Relaxed structures: Fm-3m RbF(100) on R-3m Ca2AsI(10-14)

5 cells of RbF(100) on 2 of Ca2AsI(10-14), with [031] along [1-210]; the film is strained by +1.4% and −1.0% in the plane and +0.2% along its normal. The learned potential PET-MAD placed the film on the substrate, for up to three pairs of terminations. DFT then relaxed up to 6 Å on each side of the interface, with the rest of the substrate held and the rest of the film rigid, and the same atoms of each slab alone.

The interface (12 As, 24 Ca, 35 F, 12 I and 35 Rb atoms), relaxed in r2SCAN+rVV10:
118
Lattice="8.7439 0 0 0 8.961 0 0 0 50.4" pbc="T T F"
I 2.186 2.826 7.182
I 6.558 2.826 7.182
Ca 4.368 5.431 7.218
Ca 8.74 5.431 7.218
As 2.182 7.234 7.247
As 6.554 7.234 7.247
Ca 4.366 0.179 7.494
Ca 8.738 0.179 7.494
Ca 2.181 7.485 10.157
Ca 6.553 7.485 10.157
As 4.37 0.432 10.379
As 8.742 0.432 10.379
I 0 4.909 10.424
I 4.372 4.909 10.424
Ca 2.186 2.34 10.578
Ca 6.558 2.34 10.578
Ca 0 0.659 13.265
Ca 4.372 0.659 13.265
As 2.186 2.562 13.495
As 6.558 2.562 13.495
I 2.186 7.042 13.495
I 6.558 7.042 13.495
Ca 0 4.465 13.725
Ca 4.372 4.465 13.725
Ca 2.186 2.792 16.393
Ca 6.558 2.792 16.393
I 0 0.214 16.623
I 4.372 0.214 16.623
As 0 4.695 16.623
As 4.372 4.695 16.623
Ca 2.186 6.598 16.853
Ca 6.558 6.598 16.853
Ca 4.376 4.906 19.522
Ca 8.74 4.917 19.518
As 2.198 6.83 19.714
As 6.547 6.837 19.702
I 2.188 2.358 19.804
I 6.555 2.351 19.796
Ca 0.001 8.748 19.975
Ca 4.375 8.768 20.047
Ca 2.205 7.029 22.534
Ca 6.559 7.005 22.505
I 8.71 4.463 22.931
As 0.016 8.84 22.882
As 4.351 8.886 23.033
I 4.398 4.43 23.054
Ca 2.096 1.85 23.228
Ca 6.602 1.638 23.39
F 1.771 2.489 25.321
F 6.729 1.537 25.595
Rb 2.304 5.495 26.242
Rb 5.642 7.282 26.233
Rb 0.527 0.053 26.257
Rb 4.127 1.805 26.377
Rb 7.503 3.977 26.379
F 4.886 4.609 26.645
F 8.366 6.468 26.592
F 3.093 8.095 26.691
F 0.484 0.216 29.215
Rb 6.635 1.049 29.213
F 4.036 1.915 29.215
Rb 1.444 2.8 29.239
F 7.579 3.678 29.175
F 2.245 5.42 29.18
Rb 8.404 6.45 29.238
F 5.783 7.384 29.182
Rb 4.921 4.664 29.26
Rb 3.103 8.145 29.279
Rb 0.53 0.137 32.018
F 6.651 1.033 32.018
Rb 4.028 1.929 32.018
F 1.405 2.825 32.018
Rb 7.526 3.722 32.018
F 4.902 4.618 32.018
Rb 2.279 5.514 32.018
F 8.4 6.41 32.018
Rb 5.777 7.306 32.018
F 3.154 8.202 32.018
F 0.53 0.137 34.818
Rb 6.651 1.033 34.818
F 4.028 1.929 34.818
Rb 1.405 2.825 34.818
F 7.526 3.722 34.818
Rb 4.902 4.618 34.818
F 2.279 5.514 34.818
Rb 8.4 6.41 34.818
F 5.777 7.306 34.818
Rb 3.154 8.202 34.818
Rb 0.53 0.137 37.617
F 6.651 1.033 37.617
Rb 4.028 1.929 37.617
F 1.405 2.825 37.617
Rb 7.526 3.722 37.617
F 4.902 4.618 37.617
Rb 2.279 5.514 37.617
F 8.4 6.41 37.617
Rb 5.777 7.306 37.617
F 3.154 8.202 37.617
F 0.529 0.139 40.444
Rb 6.66 1.042 40.414
F 4.026 1.931 40.444
Rb 1.414 2.834 40.414
F 7.524 3.724 40.444
Rb 4.912 4.626 40.414
F 2.278 5.516 40.444
Rb 8.409 6.419 40.414
F 5.775 7.308 40.444
Rb 3.163 8.211 40.414
Rb 0.53 0.138 43.219
F 6.648 1.032 43.167
Rb 4.027 1.93 43.219
F 1.402 2.824 43.167
Rb 7.525 3.722 43.219
F 4.9 4.617 43.167
Rb 2.278 5.514 43.219
F 8.397 6.409 43.167
Rb 5.776 7.307 43.219
F 3.151 8.201 43.167

The strained slab of Fm-3m RbF(100) alone (35 F and 35 Rb atoms), relaxed in r2SCAN+rVV10:
70
Lattice="8.7439 0 0 0 8.961 0 0 0 30.24" pbc="T T F"
Rb 0.52 0.108 6.717
Rb 4.018 1.9 6.717
Rb 7.516 3.692 6.717
Rb 2.269 5.485 6.717
Rb 5.767 7.277 6.717
F 6.64 1.004 6.77
F 1.393 2.796 6.77
F 4.891 4.588 6.77
F 8.388 6.38 6.77
F 3.142 8.173 6.77
F 0.518 0.108 9.498
Rb 6.642 1.004 9.529
F 4.016 1.9 9.498
Rb 1.395 2.796 9.529
F 7.513 3.692 9.498
Rb 4.893 4.588 9.529
F 2.267 5.485 9.498
Rb 8.39 6.38 9.529
F 5.765 7.277 9.498
Rb 3.144 8.172 9.529
Rb 0.522 0.107 12.322
F 6.643 1.003 12.322
Rb 4.019 1.899 12.322
F 1.396 2.795 12.322
Rb 7.517 3.691 12.322
F 4.894 4.587 12.322
Rb 2.271 5.483 12.322
F 8.391 6.379 12.322
Rb 5.768 7.276 12.322
F 3.145 8.172 12.322
F 0.522 0.107 15.122
Rb 6.643 1.003 15.122
F 4.019 1.899 15.122
Rb 1.396 2.795 15.122
F 7.517 3.691 15.122
Rb 4.894 4.587 15.122
F 2.271 5.483 15.122
Rb 8.391 6.379 15.122
F 5.768 7.276 15.122
Rb 3.145 8.172 15.122
Rb 0.522 0.107 17.921
F 6.643 1.003 17.921
Rb 4.019 1.899 17.921
F 1.396 2.795 17.921
Rb 7.517 3.691 17.921
F 4.894 4.587 17.921
Rb 2.271 5.483 17.921
F 8.391 6.379 17.921
Rb 5.768 7.276 17.921
F 3.145 8.172 17.921
F 0.52 0.109 20.748
Rb 6.652 1.012 20.718
F 4.018 1.901 20.748
Rb 1.406 2.804 20.718
F 7.515 3.693 20.748
Rb 4.903 4.596 20.718
F 2.269 5.485 20.748
Rb 8.401 6.388 20.718
F 5.766 7.278 20.748
Rb 3.154 8.18 20.718
Rb 0.521 0.107 23.523
F 6.64 1.002 23.471
Rb 4.019 1.9 23.523
F 1.393 2.794 23.471
Rb 7.516 3.692 23.523
F 4.891 4.586 23.471
Rb 2.27 5.484 23.523
F 8.389 6.378 23.471
Rb 5.767 7.276 23.523
F 3.142 8.171 23.471
